Relaxed structures: I41/amd YVO4(110) on P63mc AlN(10-10)

1 cell of YVO4(110) on 2 of AlN(10-10), with [1-11] along [1-21-3]; the film is strained by −1.0% and −1.3% in the plane and +1.4% along its normal. The learned potential PET-MAD placed the film on the substrate, for up to three pairs of terminations. DFT then relaxed up to 6 Å on each side of the interface, with the rest of the substrate held and the rest of the film rigid, and the same atoms of each slab alone.

The interface (28 Al, 28 N, 32 O, 8 V and 8 Y atoms), relaxed in r2SCAN+rVV10:
104
Lattice="3.1016 4.9718 0 -3.1016 4.9718 0 0 0 51.84" pbc="T T F"
N -0.002 3.088 6.683
N -0.002 8.06 6.683
Al -0.003 4.838 6.879
Al -0.003 9.81 6.879
Al -1.552 2.504 7.449
Al 1.55 2.504 7.449
N -1.553 5.576 7.512
N 1.548 5.576 7.512
N -1.552 3.065 9.322
N 1.55 3.065 9.322
Al -1.552 4.949 9.358
Al 1.55 4.949 9.358
N -0.002 0.586 10.209
Al -0.001 2.49 10.205
N -0.002 5.558 10.209
Al -0.001 7.461 10.205
N 0 3.066 12.003
Al 0 4.963 12.003
N 0 8.038 12.003
Al 0 9.935 12.003
N -1.551 5.552 12.899
N 1.551 5.552 12.899
Al -1.551 7.449 12.899
Al 1.551 7.449 12.899
N -1.551 3.066 14.689
N 1.551 3.066 14.689
Al -1.551 4.963 14.689
Al 1.551 4.963 14.689
N 0 0.58 15.585
Al 0 2.478 15.585
N 0 5.552 15.585
Al 0 7.449 15.585
N 0 3.066 17.375
Al 0 4.963 17.375
N 0 8.038 17.375
Al 0 9.935 17.375
N -1.551 5.552 18.271
N 1.551 5.552 18.271
Al -1.551 7.449 18.271
Al 1.551 7.449 18.271
N 1.555 3.072 20.048
N -1.542 3.066 20.076
Al -1.56 4.964 20.077
Al 1.546 4.971 20.058
Al -0.007 7.451 20.945
N -0.016 0.588 20.966
Al 0.027 2.478 20.96
N -0.005 5.551 20.958
N -0.031 8.071 22.719
N 0.109 3.066 22.77
Al 0.057 4.965 22.763
Al 2.977 4.984 22.781
Al -1.527 2.565 23.516
N -1.589 5.451 23.553
N 1.485 5.687 23.689
Al -1.456 7.347 23.67
O -1.464 3.314 25.153
O -0.945 6.988 25.371
V -1.605 5.141 25.454
O -0.011 0.454 25.98
Y 1.087 6.396 26.24
O -0.507 5.01 26.895
O 0.907 7.952 27.958
O 1.774 4.934 28.084
Y -0.244 4.038 28.878
V -0.233 8.882 28.855
O 1.735 2.932 29.699
O -2.266 4.836 29.818
O -0.745 2.413 30.478
O 0.21 5.504 30.499
Y -1.808 6.449 31.409
V 1.293 6.452 31.415
O 2.408 5.576 32.363
O 0.178 7.325 32.366
O 0.858 3.087 32.992
O -1.373 4.838 32.99
V -0.258 3.963 33.939
Y -0.257 8.939 33.945
O -1.304 2.999 34.874
O 0.787 4.931 34.873
O 0.247 0.515 35.574
O -0.763 7.42 35.576
Y 1.294 6.449 36.503
V -1.808 6.452 36.51
O 0.178 2.353 37.46
O -0.694 5.576 37.458
O 1.729 4.838 38.084
O 0.858 8.059 38.087
Y -0.257 3.967 39.04
V -0.258 8.934 39.034
O 1.777 3.026 39.97
O -2.294 4.904 39.969
O -0.728 2.406 40.658
O 0.212 5.528 40.658
Y -1.809 6.45 41.632
V 1.293 6.453 41.575
O 2.372 5.5 42.489
O 0.212 7.401 42.493
O 0.797 2.952 43.298
O -1.315 4.981 43.302
Y -0.256 8.938 44.022
V -0.257 3.966 44.261
O -1.492 3.204 45.128
O 0.98 4.727 45.127

The strained slab of I41/amd YVO4(110) alone (32 O, 8 V and 8 Y atoms), relaxed in r2SCAN+rVV10:
48
Lattice="3.1016 4.9718 0 -3.1016 4.9718 0 0 0 33.6" pbc="T T F"
O 0.027 0.77 6.904
O -0.603 7.253 6.909
V -1.839 6.494 7.78
Y 1.263 6.494 7.993
O 0.215 2.533 8.745
O -0.79 5.477 8.738
O 1.732 4.957 9.53
O 0.794 8.027 9.533
Y -0.288 4.008 10.404
V -0.288 8.979 10.448
O 1.738 3.083 11.375
O -2.313 4.936 11.371
O -0.774 2.466 12.056
O 0.199 5.554 12.053
Y -1.838 6.492 12.986
V 1.263 6.495 12.992
O 2.377 5.619 13.94
O 0.147 7.368 13.943
O 0.827 3.13 14.569
O -1.403 4.881 14.566
V -0.288 4.006 15.516
Y -0.288 8.982 15.522
O 0.757 4.975 16.449
O -1.335 3.042 16.451
O 0.217 0.558 17.151
O -0.793 7.463 17.153
V -1.839 6.495 18.086
Y 1.263 6.492 18.08
O 0.147 2.396 19.037
O -0.724 5.619 19.034
O 1.698 4.881 19.661
O 0.827 8.102 19.663
Y -0.288 4.01 20.616
V -0.288 8.977 20.61
O 1.747 3.069 21.546
O -2.324 4.947 21.545
O -0.758 2.449 22.235
O 0.181 5.571 22.234
Y -1.839 6.493 23.209
V 1.263 6.496 23.151
O 2.341 5.543 24.066
O 0.182 7.444 24.07
O 0.767 2.995 24.874
O -1.346 5.024 24.879
Y -0.287 8.982 25.598
V -0.287 4.009 25.837
O -1.522 3.247 26.705
O 0.95 4.77 26.704
